Relaxed structures: I4/mmm Ba2ZrS4(110) on I-42d CuInS2(101)

2 cells of Ba2ZrS4(110) on 3 of CuInS2(101), with [1-10] along [11-1]; the film is strained by −3.3% and −4.5% in the plane and +3.3% along its normal. The learned potential PET-MAD placed the film on the substrate, for up to three pairs of terminations. DFT then relaxed up to 6 Å on each side of the interface, with the rest of the substrate held and the rest of the film rigid, and the same atoms of each slab alone.

The interface (28 Ba, 30 Cu, 30 In, 116 S and 14 Zr atoms), relaxed in r2SCAN+rVV10:
218
Lattice="-2.7485 6.1944 0 -13.7427 -6.1944 0 0 0 64" pbc="T T F"
S -12.278 -4.136 7.183
S -9.529 2.058 7.183
S -4.032 2.058 7.183
Cu -13.749 -5.532 7.82
Cu -11 0.662 7.82
Cu -5.503 0.662 7.82
Cu -13.433 -2.775 8.471
Cu -7.936 -2.775 8.471
Cu -5.187 3.42 8.471
S -12.501 -0.626 8.65
S -7.004 -0.626 8.65
S -1.507 -0.626 8.65
In -11.098 -4.754 9.231
In -8.35 1.441 9.231
In -2.853 1.441 9.231
S -15.016 -2.957 10.015
S -9.519 -2.957 10.015
S -6.77 3.237 10.015
In -10.993 -1.04 10.599
In -5.496 -1.04 10.599
In -2.747 5.154 10.599
S -12.349 -5.336 11.338
S -9.6 0.859 11.338
S -4.103 0.859 11.338
Cu -13.73 -3.565 11.821
Cu -8.233 -3.566 11.821
Cu -5.484 2.629 11.821
S -12.528 -1.709 12.433
S -7.031 -1.709 12.433
S -4.282 4.486 12.433
Cu -13.743 0.145 13.049
Cu -8.246 0.145 13.049
Cu -2.749 0.145 13.049
S -9.62 -4.267 13.521
S -6.871 1.927 13.521
S -1.374 1.927 13.521
In -10.994 -2.343 14.28
In -5.497 -2.343 14.28
In -2.749 3.852 14.28
S -14.957 -0.489 14.896
S -9.46 -0.489 14.896
S -3.963 -0.489 14.896
In -13.743 -4.83 15.512
In -10.994 1.364 15.512
In -5.497 1.364 15.512
S -12.368 -2.906 16.271
S -6.871 -2.906 16.271
S -4.123 3.289 16.271
Cu -13.743 -1.123 16.743
Cu -8.246 -1.123 16.743
Cu -2.748 -1.123 16.743
S -12.528 0.73 17.359
S -7.031 0.73 17.359
S -1.534 0.73 17.359
Cu -10.994 -3.611 17.975
Cu -8.246 2.584 17.975
Cu -2.749 2.584 17.975
S -15.117 -1.828 18.448
S -9.62 -1.828 18.448
S -4.123 -1.828 18.448
In -13.743 -6.098 19.207
In -10.994 0.097 19.207
In -5.497 0.096 19.207
S -12.209 -4.244 19.822
S -9.46 1.95 19.822
S -3.963 1.95 19.822
In -13.743 -2.391 20.438
In -8.246 -2.391 20.438
In -5.497 3.803 20.438
S -12.368 -0.467 21.197
S -6.871 -0.467 21.197
S -1.374 -0.467 21.197
Cu -10.994 -4.878 21.67
Cu -8.246 1.316 21.67
Cu -2.749 1.316 21.67
S -9.78 -3.025 22.285
S -7.031 3.17 22.285
S -1.534 3.17 22.285
Cu -10.994 -1.171 22.901
Cu -5.497 -1.171 22.901
Cu -2.749 5.023 22.901
S -15.117 0.611 23.374
S -9.62 0.611 23.374
S -4.123 0.611 23.374
In -13.743 -3.659 24.133
In -8.246 -3.659 24.133
In -5.497 2.536 24.133
S -12.209 -1.805 24.749
S -6.712 -1.805 24.749
S -3.963 4.389 24.749
In -13.743 0.048 25.364
In -8.246 0.048 25.364
In -2.749 0.048 25.364
S -9.653 -4.22 26.134
S -6.9 1.982 26.091
S -1.313 1.962 26.143
Cu -5.524 -2.476 26.562
Cu -2.68 3.768 26.558
Cu -11.074 -2.472 26.723
S -4.416 -0.55 27.056
S -15.217 -0.607 27.283
S -9.736 -0.617 27.253
Cu -11.08 1.155 27.834
Cu -5.506 1.328 27.779
Cu -13.66 -4.912 27.889
S -9.727 3.015 28.167
S -4.189 3.15 28.172
S -12.242 -3.207 28.636
In -2.877 -1.164 28.876
In -7.969 -1.044 28.96
In -13.813 -1.31 29.228
S -1.501 0.742 29.473
S -6.546 0.778 29.731
S -12.111 0.419 29.761
In -8.206 2.542 30.021
In -3.021 2.526 30.256
In -10.525 -3.722 30.475
S -4.349 -1.633 30.753
S -15.554 -1.558 31.034
S -8.989 -1.78 31.104
S -9.466 1.655 31.97
S -14.406 -4.669 32.289
S -4.205 2.42 32.481
Ba -11.312 -0.575 32.932
S -10.294 -3.959 32.97
Ba -2.769 -0.593 33.142
Zr -1.818 3.268 33.346
Zr -7.859 -2.824 33.369
Ba -7.058 1.242 33.774
S -5.735 -1.673 33.929
Ba -12.558 -5.185 34.423
S -13.67 -1.744 34.357
S -9.02 -1.275 35.051
S -3.366 4.71 35.25
S -10.536 1.77 35.307
S -2.143 1.708 35.402
S -7.224 1.238 36.923
Zr -9.576 0.179 37.034
Ba -6.23 -2.045 37.114
Zr -1.335 0.099 37.069
Ba -14.413 -2.09 37.344
S -12.708 -4.999 37.401
Ba -10.04 -3.729 37.505
S -11.739 -0.85 37.543
S -3.54 -0.896 37.522
Ba -4.516 2.422 37.493
S -8.707 -1.333 38.967
S -10.082 1.766 38.97
S -1.836 1.766 38.97
S -3.21 4.861 38.967
Ba -12.977 -5.119 40.781
S -10.314 -3.906 40.785
Zr -8.024 -2.878 40.781
S -13.976 -1.86 40.782
S -5.731 -1.86 40.782
Ba -11.314 -0.639 40.781
Ba -3.068 -0.639 40.781
Ba -7.48 1.075 40.781
S -4.817 2.289 40.785
Zr -2.527 3.317 40.781
S -8.708 -1.331 42.594
S -10.081 1.764 42.59
S -1.836 1.764 42.59
S -3.211 4.863 42.594
S -12.602 -4.957 44.405
Ba -9.939 -3.736 44.404
Ba -14.351 -2.022 44.404
Ba -6.106 -2.022 44.404
S -11.688 -0.809 44.409
S -3.442 -0.809 44.409
Zr -9.398 0.219 44.405
Zr -1.153 0.219 44.405
S -7.105 1.237 44.405
Ba -4.442 2.458 44.404
S -8.707 -1.333 46.214
S -10.082 1.766 46.217
S -1.836 1.766 46.217
S -3.21 4.861 46.214
Ba -12.977 -5.119 48.028
S -10.314 -3.906 48.032
Zr -8.024 -2.878 48.028
S -13.976 -1.86 48.028
S -5.731 -1.86 48.028
Ba -11.314 -0.639 48.027
Ba -3.068 -0.639 48.027
Ba -7.48 1.075 48.028
S -4.817 2.289 48.032
Zr -2.527 3.317 48.028
S -8.708 -1.331 49.841
S -10.081 1.764 49.837
S -1.836 1.764 49.837
S -3.211 4.863 49.841
Ba -9.92 -3.702 51.563
Ba -14.385 -2.015 51.553
Ba -6.139 -2.015 51.553
Ba -4.423 2.493 51.563
S -12.603 -4.904 51.654
S -11.722 -0.772 51.658
S -3.476 -0.772 51.658
Zr -9.373 0.172 51.711
Zr -1.127 0.172 51.711
S -7.106 1.291 51.654
S -10.117 1.861 53.38
S -1.872 1.861 53.38
S -8.692 -1.348 53.493
S -3.195 4.847 53.493
Ba -12.882 -5.071 55.016
Ba -11.428 -0.683 54.994
Ba -3.182 -0.683 54.994
Ba -7.385 1.123 55.016
Zr -7.906 -3.158 55.445
Zr -2.409 3.036 55.445
S -10.316 -3.574 55.506
S -4.82 2.62 55.506
S -14.235 -1.64 55.557
S -5.99 -1.64 55.557
S -9.872 1.252 56.818
S -1.627 1.252 56.818

The strained slab of I4/mmm Ba2ZrS4(110) alone (28 Ba, 56 S and 14 Zr atoms), relaxed in r2SCAN+rVV10:
98
Lattice="-2.7485 6.1944 0 -13.7427 -6.1944 0 0 0 38.4" pbc="T T F"
S -9.776 1.331 6.773
S -1.535 1.319 6.784
S -10.364 -3.573 7.627
S -4.868 2.619 7.657
Zr -8.01 -3.216 8.188
Zr -2.507 2.98 8.188
Ba -11.438 -0.751 8.284
Ba -3.196 -0.749 8.323
S -14.251 -1.742 8.488
S -6.01 -1.747 8.499
Ba -12.878 -5.056 8.639
Ba -7.386 1.135 8.636
S -8.979 -1.445 10.076
S -3.466 4.755 10.079
S -10.527 1.667 10.219
S -2.259 1.681 10.224
S -12.758 -4.938 11.789
S -7.267 1.257 11.782
Ba -14.504 -2.077 11.868
Ba -6.263 -2.081 11.861
Zr -9.558 0.089 11.896
Zr -1.305 0.091 11.897
S -3.592 -0.858 12.248
Ba -10.075 -3.769 12.282
S -11.836 -0.862 12.274
Ba -4.577 2.424 12.273
S -8.706 -1.335 13.771
S -10.08 1.765 13.775
S -1.835 1.765 13.775
S -3.209 4.86 13.771
Ba -12.976 -5.12 15.585
S -10.312 -3.907 15.59
Zr -8.023 -2.879 15.586
S -13.975 -1.862 15.586
S -5.729 -1.862 15.586
Ba -11.312 -0.64 15.585
Ba -3.067 -0.64 15.585
Ba -7.479 1.074 15.585
S -4.815 2.287 15.59
Zr -2.526 3.315 15.586
S -8.706 -1.333 17.398
S -10.08 1.762 17.395
S -1.834 1.762 17.395
S -3.209 4.862 17.398
S -12.601 -4.959 19.209
Ba -9.938 -3.737 19.208
Ba -14.35 -2.023 19.209
Ba -6.104 -2.023 19.209
S -11.686 -0.81 19.213
S -3.441 -0.81 19.213
Zr -9.397 0.218 19.209
Zr -1.151 0.218 19.209
S -7.104 1.236 19.209
Ba -4.441 2.457 19.208
S -8.706 -1.335 21.018
S -10.08 1.765 21.021
S -1.835 1.765 21.021
S -3.209 4.86 21.018
Ba -12.976 -5.12 22.832
S -10.312 -3.907 22.837
Zr -8.023 -2.879 22.833
S -13.975 -1.862 22.833
S -5.729 -1.862 22.833
Ba -11.312 -0.64 22.832
Ba -3.067 -0.64 22.832
Ba -7.479 1.074 22.832
S -4.815 2.287 22.837
Zr -2.526 3.315 22.833
S -8.706 -1.333 24.645
S -10.08 1.762 24.641
S -1.834 1.762 24.641
S -3.209 4.862 24.645
Ba -9.918 -3.703 26.367
Ba -14.383 -2.016 26.358
Ba -6.137 -2.016 26.358
Ba -4.421 2.491 26.367
S -12.601 -4.905 26.458
S -11.72 -0.774 26.463
S -3.475 -0.774 26.463
Zr -9.371 0.17 26.515
Zr -1.126 0.17 26.515
S -7.104 1.289 26.458
S -10.116 1.86 28.184
S -1.87 1.86 28.184
S -8.691 -1.349 28.297
S -3.194 4.845 28.297
Ba -12.88 -5.073 29.82
Ba -11.426 -0.684 29.799
Ba -3.181 -0.684 29.799
Ba -7.383 1.122 29.82
Zr -7.904 -3.16 30.249
Zr -2.407 3.035 30.249
S -10.315 -3.575 30.311
S -4.818 2.619 30.311
S -14.234 -1.641 30.361
S -5.988 -1.641 30.361
S -9.871 1.251 31.622
S -1.625 1.25 31.622

The interface (28 Ba, 30 Cu, 30 In, 116 S and 14 Zr atoms), relaxed in r2SCAN+rVV10:
218
Lattice="-2.7485 6.1944 0 -13.7427 -6.1944 0 0 0 64" pbc="T T F"
S -12.39 -0.529 7.266
S -6.893 -0.529 7.266
S -1.396 -0.528 7.266
S -14.881 -2.906 8.467
S -9.383 -2.906 8.467
S -6.635 3.288 8.467
In -13.353 1.217 8.551
In -7.856 1.217 8.551
In -2.358 1.217 8.551
In -10.977 -1.175 9.131
In -5.48 -1.175 9.131
In -2.731 5.019 9.131
S -12.477 -5.368 10.049
S -9.729 0.827 10.049
S -4.232 0.827 10.049
Cu -13.845 -3.522 10.406
Cu -8.348 -3.522 10.406
Cu -5.6 2.672 10.406
S -12.506 -1.733 11.05
S -7.009 -1.733 11.05
S -4.26 4.461 11.05
Cu -13.725 0.115 11.653
Cu -8.227 0.115 11.653
Cu -2.73 0.115 11.653
S -9.634 -4.272 12.162
S -6.885 1.922 12.162
S -1.388 1.922 12.162
In -10.994 -2.343 12.91
In -5.497 -2.343 12.91
In -2.749 3.852 12.91
S -14.957 -0.489 13.526
S -9.46 -0.489 13.526
S -3.963 -0.489 13.526
In -13.743 -4.83 14.142
In -10.994 1.364 14.142
In -5.497 1.364 14.142
S -12.368 -2.906 14.901
S -6.871 -2.906 14.901
S -4.123 3.289 14.901
Cu -13.743 -1.123 15.373
Cu -8.246 -1.123 15.373
Cu -2.748 -1.123 15.373
S -12.528 0.73 15.989
S -7.031 0.73 15.989
S -1.534 0.73 15.989
Cu -10.994 -3.611 16.605
Cu -8.246 2.584 16.605
Cu -2.749 2.584 16.605
S -15.117 -1.828 17.078
S -9.62 -1.828 17.078
S -4.123 -1.828 17.078
In -13.743 -6.098 17.837
In -10.994 0.097 17.837
In -5.497 0.096 17.837
S -12.209 -4.244 18.452
S -9.46 1.95 18.452
S -3.963 1.95 18.452
In -13.743 -2.391 19.068
In -8.246 -2.391 19.068
In -5.497 3.803 19.068
S -12.368 -0.467 19.827
S -6.871 -0.467 19.827
S -1.374 -0.467 19.827
Cu -10.994 -4.878 20.3
Cu -8.246 1.316 20.3
Cu -2.749 1.316 20.3
S -9.78 -3.025 20.916
S -7.031 3.17 20.916
S -1.534 3.17 20.916
Cu -10.994 -1.171 21.531
Cu -5.497 -1.171 21.531
Cu -2.749 5.023 21.531
S -15.117 0.611 22.004
S -9.62 0.611 22.004
S -4.123 0.611 22.004
In -13.743 -3.659 22.763
In -8.246 -3.659 22.763
In -5.497 2.536 22.763
S -12.209 -1.805 23.379
S -6.712 -1.805 23.379
S -3.963 4.389 23.379
In -13.743 0.048 23.994
In -8.246 0.048 23.994
In -2.749 0.048 23.994
S -9.62 -4.222 24.753
S -6.871 1.973 24.753
S -1.374 1.973 24.753
Cu -10.994 -2.439 25.226
Cu -5.497 -2.439 25.226
Cu -2.749 3.755 25.226
S -15.277 -0.586 25.842
S -9.78 -0.586 25.842
S -4.282 -0.586 25.842
Cu -13.771 -4.968 26.424
Cu -10.925 1.329 26.458
Cu -5.517 1.258 26.49
S -12.43 -3.165 26.805
S -4.134 3.043 26.945
S -9.511 3.059 27.072
In -13.72 -1.249 27.634
In -8.153 -1.159 27.659
In -5.55 4.924 27.73
S -1.274 0.604 28.213
S -12.308 0.732 28.223
S -6.627 0.663 28.42
In -11.166 -3.689 28.852
In -2.809 2.39 28.96
In -8.164 2.498 29.168
S -9.89 -1.626 29.398
S -15.169 -1.783 29.543
Cu -10.68 0.476 29.696
S -3.986 -1.765 29.909
Cu -13.7 -6.121 29.958
Cu -5.496 0.043 30.455
S -12.595 -4.291 30.671
Cu -8.658 -2.547 30.971
S -3.942 1.748 31.047
S -9.727 1.97 31.039
Cu -4.85 3.8 31.062
Cu -13.866 -2.542 31.198
S -7.348 -0.72 31.652
S -3.635 5.516 31.894
S -9.836 -3.425 32.798
Ba -10.962 -0.418 32.965
S -13.859 -1.6 33.187
Zr -2.618 3.775 33.28
Zr -7.583 -2.439 33.41
Ba -12.517 -4.745 33.668
Ba -7.212 1.405 33.832
Ba -3.049 -0.147 33.897
S -5.323 -1.896 34.187
S -4.63 2.698 34.157
S -10.197 1.808 35.112
S -8.644 -1.146 35.224
S -1.467 2.206 35.156
S -2.832 5.237 35.281
Zr -9.233 0.54 37.02
Zr -0.862 0.642 37.004
S -6.918 1.559 37.025
S -12.272 -4.576 37.057
Ba -14.084 -1.663 37.16
Ba -5.832 -1.662 37.203
S -3.152 -0.387 37.168
Ba -4.195 2.859 37.227
Ba -9.649 -3.372 37.346
S -11.431 -0.516 37.491
S -8.385 -0.939 38.89
S -9.759 2.161 38.886
S -1.514 2.161 38.886
S -2.888 5.256 38.89
Ba -12.65 -4.728 40.7
S -9.987 -3.507 40.701
Zr -7.694 -2.489 40.701
S -13.65 -1.461 40.705
S -5.404 -1.461 40.705
Ba -10.987 -0.248 40.7
Ba -2.741 -0.248 40.7
Ba -7.153 1.466 40.7
S -4.49 2.688 40.701
Zr -2.197 3.705 40.701
S -8.385 -0.936 42.51
S -9.759 2.159 42.513
S -1.513 2.159 42.513
S -2.888 5.258 42.51
S -12.276 -4.558 44.328
Ba -9.612 -3.345 44.324
Ba -14.024 -1.631 44.323
Ba -5.779 -1.631 44.323
S -11.362 -0.41 44.324
S -3.116 -0.41 44.324
Zr -9.068 0.608 44.324
Zr -0.823 0.608 44.324
S -6.779 1.636 44.328
Ba -4.115 2.849 44.324
S -8.385 -0.939 46.137
S -9.759 2.161 46.133
S -1.514 2.161 46.133
S -2.888 5.256 46.137
Ba -12.65 -4.728 47.947
S -9.987 -3.507 47.948
Zr -7.694 -2.489 47.948
Ba -10.987 -0.248 47.947
Ba -2.741 -0.248 47.947
Ba -7.153 1.466 47.947
S -4.49 2.688 47.948
Zr -2.197 3.705 47.948
S -13.65 -1.461 47.952
S -5.404 -1.461 47.952
S -8.385 -0.936 49.756
S -9.759 2.159 49.76
S -1.513 2.159 49.76
S -2.888 5.258 49.756
Ba -9.579 -3.352 51.473
Ba -14.044 -1.665 51.482
Ba -5.798 -1.665 51.482
Ba -4.082 2.842 51.473
S -12.242 -4.595 51.578
S -11.361 -0.463 51.573
S -3.115 -0.463 51.573
Zr -9.094 0.656 51.63
Zr -0.848 0.656 51.63
S -6.745 1.6 51.578
S -8.349 -1.033 53.299
S -2.852 5.161 53.299
S -9.774 2.175 53.412
S -1.528 2.175 53.412
Ba -12.536 -4.684 54.914
Ba -11.082 -0.296 54.935
Ba -2.836 -0.296 54.935
Ba -7.039 1.51 54.914
Zr -7.812 -2.209 55.364
S -13.647 -1.793 55.426
S -5.401 -1.793 55.426
Zr -2.315 3.986 55.364
S -9.728 -3.727 55.476
S -4.231 2.467 55.476
S -8.594 -0.424 56.737
S -3.097 5.77 56.737
